Relaxed structures: F-43m GaP(100) on I41/a CaZnF4(001)

2 cells of GaP(100) on 1 of CaZnF4(001), with [001] along [100]; the film is strained by −3.6% and −3.6% in the plane and +3.3% along its normal. The learned potential PET-MAD placed the film on the substrate, for up to three pairs of terminations. DFT then relaxed up to 6 Å on each side of the interface, with the rest of the substrate held and the rest of the film rigid, and the same atoms of each slab alone.

The interface (7 Ca, 28 F, 14 Ga, 14 P and 7 Zn atoms), relaxed in r2SCAN+rVV10:
70
Lattice="5.2394 0 0 0 5.2394 0 0 0 51.2" pbc="T T F"
F 1.107 1.304 6.811
F 4.13 3.938 6.812
Zn 5.238 0.001 7.618
Ca 2.618 2.621 7.82
F 3.884 0.942 8.661
F 1.35 4.298 8.663
F 1.386 1.712 9.572
F 3.85 3.537 9.57
Ca 2.618 0.003 10.475
Zn 5.237 2.623 10.531
F 4.291 1.244 11.482
F 0.95 3.996 11.481
F 1.665 1.271 12.247
F 3.575 3.968 12.247
Ca 0 0 13.246
Zn 2.62 2.62 13.246
F 3.968 1.665 14.244
F 1.271 3.575 14.244
F 1.271 0.955 14.978
F 3.968 4.285 14.978
Zn 2.62 0 15.976
Ca 0 2.62 15.976
F 3.575 1.348 16.974
F 1.665 3.891 16.974
F 0.955 1.348 17.708
F 4.285 3.891 17.708
Zn 0 0 18.706
Ca 2.62 2.62 18.706
F 3.891 0.955 19.705
F 1.348 4.285 19.705
F 1.332 1.618 20.418
F 3.912 3.623 20.414
Zn 0.008 2.63 21.374
Ca 2.627 0.003 21.464
F 3.965 1.598 22.367
F 1.303 3.64 22.372
F 1.427 1.055 23.225
F 3.849 4.182 23.214
Zn 2.638 2.619 23.587
Ca 0.019 5.236 24.751
F 3.659 1.688 25.03
F 1.627 3.553 25.032
Ga 2.644 2.618 26.596
P 1.152 1.116 27.244
P 4.135 4.12 27.245
Ga 0.025 2.618 28.674
Ga 2.644 5.239 28.686
P 3.941 1.325 30.086
P 1.347 3.911 30.086
Ga 2.644 2.618 31.5
Ga 0.025 5.238 31.473
P 1.335 1.308 32.887
P 3.954 3.928 32.887
Ga 0.025 2.618 34.291
Ga 2.644 5.238 34.291
P 3.954 1.308 35.694
P 1.335 3.928 35.694
Ga 2.644 2.618 37.098
Ga 0.025 5.238 37.098
P 1.335 1.308 38.502
P 3.954 3.928 38.502
Ga 2.649 0.001 39.914
Ga 0.027 2.62 39.898
P 3.961 1.321 41.298
P 1.327 3.925 41.298
Ga 0.025 0.003 42.723
Ga 2.646 2.623 42.726
P 1.554 1.097 44.207
P 3.739 4.151 44.208
Ga 0.022 2.619 44.377

The strained slab of F-43m GaP(100) alone (14 Ga and 14 P atoms), relaxed in r2SCAN+rVV10:
28
Lattice="5.2394 0 0 0 5.2394 0 0 0 30.72" pbc="T T F"
Ga 2.647 2.623 6.625
P 1.119 1.095 6.851
P 4.175 4.151 6.851
Ga 2.646 0.002 8.337
Ga 0.027 2.622 8.337
P 3.952 1.316 9.755
P 1.343 3.925 9.755
Ga 2.646 2.618 11.16
Ga 0.026 5.238 11.15
P 1.337 1.307 12.556
P 3.956 3.927 12.556
Ga 0.027 2.617 13.96
Ga 2.647 5.237 13.96
P 3.956 1.307 15.364
P 1.337 3.927 15.364
Ga 2.647 2.617 16.767
Ga 0.027 5.237 16.767
P 1.337 1.307 18.171
P 3.956 3.927 18.171
Ga 2.651 0 19.583
Ga 0.029 2.619 19.567
P 3.964 1.32 20.968
P 1.329 3.924 20.968
Ga 0.027 0.001 22.392
Ga 2.648 2.621 22.395
P 1.556 1.096 23.877
P 3.741 4.149 23.877
Ga 0.024 2.618 24.046

The interface (7 Ca, 28 F, 14 Ga, 14 P and 7 Zn atoms), relaxed in r2SCAN+rVV10:
70
Lattice="5.2394 0 0 0 5.2394 0 0 0 53.76" pbc="T T F"
F 1.107 1.304 6.804
F 4.13 3.938 6.805
Zn 5.238 0.001 7.611
Ca 2.618 2.621 7.812
F 3.884 0.942 8.654
F 1.35 4.298 8.656
F 1.386 1.712 9.564
F 3.85 3.537 9.563
Ca 2.618 0.003 10.467
Zn 5.237 2.623 10.523
F 4.291 1.244 11.474
F 0.95 3.996 11.474
F 1.665 1.271 12.24
F 3.575 3.968 12.24
Ca 0 0 13.238
Zn 2.62 2.62 13.238
F 3.968 1.665 14.237
F 1.271 3.575 14.237
F 1.271 0.955 14.97
F 3.968 4.285 14.97
Zn 2.62 0 15.969
Ca 0 2.62 15.969
F 3.575 1.348 16.967
F 1.665 3.891 16.967
F 0.955 1.348 17.7
F 4.285 3.891 17.7
Zn 0 0 18.699
Ca 2.62 2.62 18.699
F 3.891 0.955 19.697
F 1.348 4.285 19.697
F 3.869 3.573 20.443
F 1.379 1.66 20.47
Zn 5.215 2.594 21.401
Ca 2.61 5.219 21.463
F 4.332 1.195 22.375
F 0.927 3.95 22.372
F 3.573 3.918 23.222
F 1.697 1.178 23.328
Ca 5.227 5.158 24.128
Zn 2.655 2.576 24.281
F 3.99 1.508 25.098
F 1.31 3.629 25.097
P 3.749 3.904 26.939
Ga 0.084 3.38 28.439
Ga 3.232 0.229 28.452
P 4.33 1.752 29.808
P 1.602 4.473 29.81
Ga 2.913 3.058 31.151
Ga 0.312 0.459 31.297
P 1.642 1.787 32.631
P 4.211 4.357 32.618
Ga 2.933 0.459 34.025
Ga 0.314 3.079 34.025
P 4.243 1.769 35.429
P 1.623 4.389 35.429
Ga 0.314 0.459 36.832
Ga 2.933 3.079 36.832
P 1.623 1.769 38.236
P 4.243 4.389 38.236
Ga 2.933 0.459 39.639
Ga 0.314 3.079 39.639
P 4.242 1.769 41.022
P 1.62 4.392 41.049
Ga 0.297 0.479 42.441
Ga 2.949 3.064 42.431
P 1.624 1.777 43.859
P 4.241 4.386 43.855
Ga 2.638 0.164 45.199
Ga 0.61 3.379 45.211
P 1.588 4.438 46.917

The strained slab of F-43m GaP(100) alone (14 Ga and 14 P atoms), relaxed in r2SCAN+rVV10:
28
Lattice="5.2394 0 0 0 5.2394 0 0 0 33.6" pbc="T T F"
P 4.188 4.323 6.712
Ga 3.188 0.088 8.426
Ga 5.194 3.322 8.425
P 4.19 1.705 9.776
P 1.57 4.325 9.776
Ga 0.27 0.405 11.195
Ga 2.868 3.003 11.194
P 1.569 1.704 12.601
P 4.188 4.324 12.588
Ga 2.877 0.393 13.994
Ga 0.258 3.012 13.994
P 4.187 1.703 15.397
P 1.567 4.322 15.397
Ga 0.258 0.393 16.801
Ga 2.877 3.012 16.801
P 1.567 1.703 18.204
P 4.187 4.322 18.204
Ga 2.877 0.393 19.608
Ga 0.258 3.012 19.608
P 4.186 1.703 20.99
P 1.564 4.325 21.017
Ga 0.241 0.412 22.41
Ga 2.893 2.998 22.4
P 1.568 1.71 23.827
P 4.185 4.32 23.823
Ga 2.582 0.097 25.167
Ga 0.554 3.313 25.179
P 1.532 4.372 26.886
